Relaxed structures from a DFT study of the (012) twin boundary in monoclinic ZrO2

They can include metastable forms and reference structures, such as a clean host or a free molecule. Learned potentials proposed many of the starting structures, and made any amorphous part.

One form of the boundary (104 O and 52 Zr atoms), relaxed in r2SCAN:
156
Lattice="5.1531 0 0 0.8712 11.6988 0 0.793 3.1171 31.4249" pbc="T T T"
Zr 1.781 8.493 0.069
O 5.378 7.051 0.441
O 4.92 1.247 0.483
Zr 4.66 10.994 0.879
O 3.426 9.363 1
O 2.16 0.556 1.101
O 2.973 4.024 1.309
O 2.622 6.937 1.334
Zr 1.37 5.326 1.452
O 5.372 3.395 1.879
O 5.827 9.251 1.886
Zr 4.264 7.828 2.237
Zr 0.844 1.414 2.488
O 4.972 5.886 2.806
O 5.365 11.622 2.788
Zr 3.82 3.848 3.283
O 2.409 2.354 3.482
O 2.202 5.216 3.456
O 3.009 8.667 3.655
O 2.615 11.567 3.701
Zr 1.335 9.999 3.773
O 4.795 2.158 4.168
O 5.391 8.035 4.227
Zr 3.268 0.88 4.726
Zr 0.919 6.031 4.728
O 4.515 4.721 5.101
O 5.048 10.642 5.24
Zr 3.818 8.606 5.555
O 2.489 6.993 5.759
O 2.306 9.879 5.755
O 1.825 1.233 6.147
O 1.809 4.369 6.101
Zr 3.428 5.429 6.73
O 4.914 7.069 6.683
Zr 1.449 11.349 6.839
O 4.449 1.403 6.907
Zr 0.742 2.909 7.15
O 4.864 4.607 7.947
O 5.173 10.755 8.116
O 2.054 8.497 8.346
Zr 0.884 6.979 8.482
O 2.568 11.221 8.499
O 1.836 2.306 8.623
O 2.537 5.653 8.556
Zr 4.239 12.468 8.893
O 4.451 2.595 9.433
O 4.986 8.417 9.52
Zr 1.285 9.912 9.711
Zr 3.78 4.58 9.937
O 5.331 6.021 10.271
O 5.754 11.912 10.345
Zr 0.852 2.143 10.719
O 2.124 3.751 10.834
O 3.337 12.523 10.8
O 2.575 9.068 11.068
O 2.958 6.152 11.217
Zr 4.186 7.783 11.306
O 4.881 3.859 11.726
O 5.327 9.77 11.725
Zr 1.299 5.293 12.1
Zr 4.637 11.723 12.237
O 5.333 1.481 12.627
O 5.776 7.261 12.658
Zr 1.737 9.239 13.063
O 2.97 10.861 13.125
O 3.396 8.005 13.291
O 2.944 1.556 13.518
O 2.539 4.395 13.456
Zr 4.194 3.166 13.648
O 5.317 5.12 14.058
O 5.756 10.944 14.074
Zr 2.172 12.367 14.44
Zr 4.643 7.094 14.623
O 0.614 2.629 15.014
O 1.055 8.54 14.986
Zr 1.737 4.585 15.434
O 2.972 6.213 15.479
O 3.391 3.336 15.638
O 3.426 11.48 15.787
O 3.846 8.603 15.945
Zr 5.08 10.231 15.991
O 5.763 6.276 16.439
O 6.203 12.187 16.411
Zr 2.174 7.722 16.802
Zr 4.645 2.449 16.985
O 1.061 3.872 17.351
O 1.5 9.696 17.367
Zr 2.623 11.65 17.777
O 3.873 13.26 17.907
O 4.278 10.421 17.969
O 3.421 6.811 18.134
O 3.847 3.955 18.3
Zr 5.08 5.577 18.362
O 1.042 7.555 18.767
O 1.484 13.335 18.798
Zr 2.18 3.093 19.188
Zr 5.518 9.523 19.325
O 1.49 5.046 19.7
O 1.936 10.957 19.699
Zr 2.631 7.033 20.119
O 3.86 8.663 20.208
O 4.242 5.748 20.357
O 3.48 2.293 20.625
O 4.694 11.065 20.59
Zr 5.965 12.673 20.706
O 1.063 2.904 21.08
O 1.486 8.795 21.154
Zr 3.037 10.236 21.488
Zr 5.532 4.904 21.714
O 1.831 6.399 21.905
O 2.367 12.221 21.992
Zr 2.578 2.348 22.532
O 4.981 12.51 22.802
O 4.25 3.595 22.926
Zr 5.934 7.836 22.943
O 4.281 9.163 22.869
O 4.764 6.319 23.079
O 1.644 4.061 23.309
O 1.954 10.209 23.478
Zr 6.075 11.907 24.275
O 2.368 13.413 24.518
Zr 5.368 3.467 24.586
O 1.903 7.747 24.742
Zr 3.39 9.387 24.695
O 5.008 10.447 25.324
O 4.993 13.583 25.278
O 4.511 4.937 25.67
O 4.328 7.823 25.666
Zr 3 6.21 25.869
O 1.769 4.174 26.185
O 2.302 10.094 26.324
Zr 5.898 8.785 26.697
Zr 3.55 13.936 26.699
O 1.426 6.781 27.198
O 2.022 12.657 27.256
O 4.202 3.248 27.724
Zr 5.482 4.817 27.652
O 3.808 6.149 27.77
O 4.408 12.462 27.942
O 4.615 9.6 27.969
Zr 2.997 10.967 28.142
O 1.452 3.194 28.636
O 1.845 8.93 28.619
Zr 5.974 13.402 28.937
Zr 2.554 6.988 29.188
O 0.991 5.565 29.539
O 1.446 11.42 29.546
Zr 5.448 9.49 29.972
O 4.196 7.879 30.091
O 3.845 10.791 30.116
O 4.657 14.26 30.324
O 3.391 5.453 30.425
Zr 2.158 3.822 30.546
O 1.898 13.569 30.942
O 1.439 7.765 30.984
Zr 5.037 6.322 31.356

One form of the boundary (116 O and 58 Zr atoms), relaxed in r2SCAN:
174
Lattice="5.1531 0 0 0.8712 11.6988 0 0.6923 0.2268 35.1343" pbc="T T T"
Zr 4.342 8.487 0.102
O 2.347 1.242 0.486
O 2.784 7.058 0.454
Zr 2.104 10.993 0.894
O 0.876 9.368 0.96
O 4.714 0.499 1.101
O 0.441 4.162 1.211
Zr 3.907 5.369 1.457
O 5.125 7.017 1.465
O 2.801 3.387 1.861
O 3.252 9.305 1.931
Zr 1.65 7.884 2.3
Zr 3.471 1.412 2.448
O 2.338 5.94 2.793
O 2.778 11.651 2.828
Zr 1.203 3.923 3.196
O 5.141 2.277 3.293
O 4.694 5.14 3.43
O 5.592 8.795 3.722
O 5.145 11.573 3.779
Zr 3.919 9.953 3.872
O 2.353 2.191 4.223
O 2.799 8.073 4.233
Zr 0.813 0.73 4.603
Zr 3.435 6.123 4.766
O 1.934 4.652 4.997
O 2.381 10.468 5.281
O 5.054 7.002 5.689
Zr 1.288 8.563 5.725
O 4.713 1.558 5.94
Zr 3.085 2.922 6.084
O 4.211 4.589 6.058
O 4.77 9.811 6.134
O 1.991 0.873 6.547
O 2.243 6.846 6.526
Zr 0.789 5.376 6.763
O 1.392 3.423 7.106
Zr 3.444 10.737 7.319
O 2.023 9.296 7.742
Zr 0.503 1.665 7.849
O 3.843 2.645 8.027
O 4.253 0.142 8.643
O 5.444 6.076 8.583
O 1.72 0.129 9.073
Zr 1.208 7.716 9.195
O 1.351 2.635 9.502
O 2.962 7.123 9.641
Zr 3.179 1.785 9.752
O 5.205 9.353 9.958
O 4.198 3.634 10.364
Zr 1.154 10.995 10.357
Zr 3.808 5.614 10.726
O 5.447 7.065 11.047
O 4.771 1.121 11.08
Zr 0.751 3.155 11.438
O 1.992 4.832 11.351
O 2.534 9.895 11.453
O 2.385 1.833 11.7
Zr 4.216 8.73 11.862
O 3.137 7.016 12.246
O 5.289 10.658 12.334
O 4.877 4.833 12.502
Zr 1.306 6.258 12.839
Zr 3.706 0.939 13.002
O 5.265 2.416 13.358
O 5.78 8.216 13.351
Zr 1.687 10.114 13.722
O 2.861 11.779 13.741
O 3.439 9.076 13.886
O 2.418 5.118 14.144
O 2.963 2.402 14.397
Zr 4.17 4.087 14.372
O 4.811 0.109 14.745
O 5.277 6.058 14.748
Zr 1.235 1.562 15.136
Zr 4.583 8.014 15.25
O 1.03 9.456 15.646
O 0.589 3.521 15.746
O 2.853 7.168 15.99
Zr 1.683 5.471 16.129
O 3.431 4.386 16.391
O 2.438 0.548 16.457
O 3.844 9.448 16.677
Zr 5.029 11.121 16.674
O 5.257 1.365 17.081
O 5.698 7.158 17.09
Zr 2.112 8.599 17.443
Zr 4.604 3.327 17.691
O 1.019 4.767 18.045
O 1.459 10.561 18.054
Zr 1.687 0.805 18.46
O 2.872 2.478 18.457
O 3.286 7.54 18.743
O 4.278 11.377 18.677
Zr 5.034 6.454 19.005
O 3.864 4.757 19.145
O 6.128 8.404 19.388
O 5.686 2.469 19.488
Zr 2.134 3.912 19.884
Zr 5.482 10.364 19.999
O 1.44 5.867 20.387
O 1.905 11.816 20.389
O 3.754 9.524 20.737
Zr 2.546 7.839 20.762
O 4.299 6.807 20.99
O 3.277 2.85 21.248
O 3.856 0.146 21.394
Zr 5.029 1.812 21.413
O 0.937 3.71 21.783
O 1.452 9.51 21.777
Zr 3.01 10.987 22.132
Zr 5.41 5.668 22.295
O 1.84 7.093 22.633
O 1.428 1.268 22.8
O 3.579 4.91 22.888
Zr 2.501 3.195 23.272
O 4.332 10.092 23.435
O 4.182 2.03 23.682
Zr 5.965 8.77 23.697
O 4.725 7.093 23.783
O 1.27 4.861 24.087
O 1.946 10.804 24.054
Zr 2.909 6.312 24.409
Zr 5.563 0.931 24.778
O 2.518 8.292 24.77
O 1.511 2.573 25.177
Zr 3.538 10.141 25.383
O 3.754 4.803 25.493
O 5.366 9.291 25.632
Zr 5.509 4.21 25.939
O 4.996 11.796 26.061
O 2.464 11.784 26.491
O 1.273 5.849 26.551
O 2.874 9.281 27.107
Zr 6.214 10.261 27.285
O 4.693 2.629 27.393
Zr 3.273 1.188 27.815
O 5.325 8.503 28.028
Zr 5.928 6.549 28.371
O 4.474 5.08 28.608
O 4.725 11.053 28.587
O 1.947 2.115 29
O 2.505 7.336 29.077
Zr 3.632 9.004 29.05
O 2.004 10.368 29.194
Zr 5.428 3.363 29.41
O 1.662 4.923 29.446
O 4.336 1.457 29.853
O 4.783 7.274 30.137
Zr 3.282 5.803 30.368
Zr 5.904 11.196 30.531
O 3.918 3.853 30.901
O 4.364 9.735 30.912
Zr 2.797 1.973 31.262
O 1.572 0.353 31.355
O 1.125 3.131 31.412
O 2.023 6.785 31.704
O 1.576 9.648 31.841
Zr 5.514 8.002 31.938
O 3.939 0.275 32.306
O 4.379 5.986 32.342
Zr 3.246 10.514 32.687
Zr 5.066 4.041 32.835
O 3.465 2.621 33.203
O 3.916 8.539 33.273
O 1.591 4.909 33.669
Zr 2.809 6.557 33.677
O 6.276 7.763 33.923
O 2.003 11.427 34.033
Zr 4.613 0.932 34.24
O 5.84 2.558 34.175
O 4.37 10.684 34.649
O 3.933 4.868 34.68
Zr 2.374 3.439 35.032

One form of the boundary (104 O and 52 Zr atoms), relaxed in r2SCAN:
156
Lattice="5.1531 0 0 0.8712 11.6988 0 0 0 31.4588" pbc="T T T"
O 3.113 1.996 0.018
Zr 1.342 3.02 0.265
O 2.491 4.734 0.397
O 0.255 1.089 0.637
O 0.686 7.009 0.714
Zr 4.253 5.565 1.092
Zr 1.752 10.83 1.275
O 4.924 3.607 1.666
O 5.334 9.367 1.652
O 3.531 11.647 1.917
Zr 3.83 1.658 2.029
O 2.056 2.653 2.287
O 3.136 6.68 2.417
Zr 1.356 7.683 2.647
O 2.474 9.407 2.753
O 4.947 0.031 3.018
O 5.429 5.779 3.011
Zr 4.231 10.257 3.388
Zr 0.946 3.831 3.558
O 4.487 2.366 3.972
O 4.942 8.286 4.023
O 2.733 4.609 4.181
Zr 3.874 6.343 4.464
O 2.118 7.338 4.725
O 3.016 11.363 4.681
Zr 0.401 0.746 5.011
O 1.607 2.479 5.15
O 5.357 10.499 5.238
O 5.026 4.595 5.297
Zr 3.423 3.166 5.711
Zr 0.941 8.667 5.892
O 3.91 1.26 6.298
O 4.992 6.976 6.337
O 2.734 9.272 6.477
Zr 3.726 10.981 6.663
O 2.728 4.82 6.858
O 1.12 0.353 6.994
Zr 0.808 5.316 7.033
O 5.327 9.795 7.693
O 4.892 3.945 8.036
O 1.556 6.202 8.736
Zr 1.243 11.166 8.696
O 3.164 10.669 8.872
Zr 3.29 5.131 9.066
O 2.299 3.422 9.252
O 4.556 1.126 9.393
O 4.346 7.11 9.431
Zr 0.505 2.818 9.837
Zr 3.859 9.016 10.019
O 5.461 10.445 10.432
O 4.921 4.65 10.491
O 2.043 8.328 10.58
Zr 0.837 6.595 10.718
O 1.682 1.488 11.004
O 2.58 5.513 11.048
Zr 3.438 0.494 11.266
O 3.168 10.458 11.548
O 4.506 2.437 11.706
O 4.922 8.215 11.757
Zr 1.382 9.68 12.172
Zr 3.796 4.408 12.341
O 5.383 5.881 12.712
O 5.865 11.628 12.718
O 2.038 3.558 12.976
Zr 0.92 1.833 13.082
O 2.701 0.831 13.312
O 2.491 8.503 13.443
Zr 4.266 7.507 13.701
O 3.095 5.797 13.812
O 4.899 3.517 14.077
O 5.36 9.456 14.063
Zr 1.317 4.981 14.455
Zr 4.688 11.414 14.638
O 0.251 1.16 15.015
O 0.691 6.939 15.093
O 2.927 10.584 15.332
Zr 1.778 8.869 15.464
O 2.476 3.854 15.748
O 3.548 7.845 15.711
Zr 4.247 2.83 15.994
O 3.097 1.115 16.126
O 5.334 4.76 16.366
O 5.773 10.539 16.444
Zr 1.336 0.285 16.821
Zr 4.707 6.718 17.004
O 0.665 2.242 17.396
O 1.125 8.182 17.382
O 2.929 5.901 17.646
Zr 1.758 4.191 17.758
O 3.533 3.196 18.016
O 3.324 10.868 18.147
Zr 5.104 9.865 18.377
O 3.986 8.141 18.483
O 0.159 0.071 18.741
O 0.641 5.818 18.747
Zr 2.229 7.291 19.118
Zr 4.643 2.019 19.287
O 1.102 3.484 19.702
O 1.518 9.262 19.753
O 2.856 1.241 19.911
Zr 2.586 11.205 20.193
O 3.444 6.185 20.411
O 4.342 10.211 20.454
Zr 5.188 5.104 20.741
O 3.981 3.37 20.879
O 0.563 1.254 21.027
O 1.103 7.049 20.968
Zr 2.165 2.683 21.44
Zr 5.519 8.881 21.621
O 1.679 4.589 22.027
O 1.468 10.572 22.066
O 3.726 8.277 22.206
Zr 2.734 6.568 22.392
O 2.861 1.03 22.587
O 4.468 5.497 22.723
Zr 4.781 0.533 22.763
O 1.133 7.754 23.422
O 0.697 1.904 23.766
Zr 5.217 6.383 24.426
O 4.904 11.346 24.465
O 3.296 6.879 24.601
Zr 2.298 0.718 24.796
O 3.29 2.427 24.982
O 1.032 4.723 25.122
O 2.114 10.439 25.161
Zr 5.083 3.032 25.567
Zr 2.601 8.532 25.748
O 0.668 1.2 26.22
O 0.999 7.104 26.162
O 4.417 9.22 26.309
Zr 5.623 10.953 26.448
O 3.907 4.361 26.734
O 3.009 0.336 26.778
Zr 2.151 5.355 26.995
O 3.291 7.09 27.278
O 1.083 3.412 27.436
O 1.537 9.333 27.487
Zr 5.078 7.868 27.901
Zr 1.793 1.441 28.07
O 0.595 5.92 28.448
O 1.077 11.667 28.441
O 3.551 2.291 28.705
Zr 4.669 4.016 28.812
O 2.888 5.019 29.042
O 3.968 9.046 29.172
Zr 2.194 10.041 29.43
O 2.493 0.052 29.542
O 0.69 2.332 29.806
O 1.1 8.092 29.792
Zr 4.272 0.869 30.184
Zr 1.771 6.134 30.367
O 5.338 4.69 30.744
O 5.769 10.61 30.822
O 3.533 6.965 31.062
Zr 4.682 8.679 31.194
O 2.912 9.703 31.44
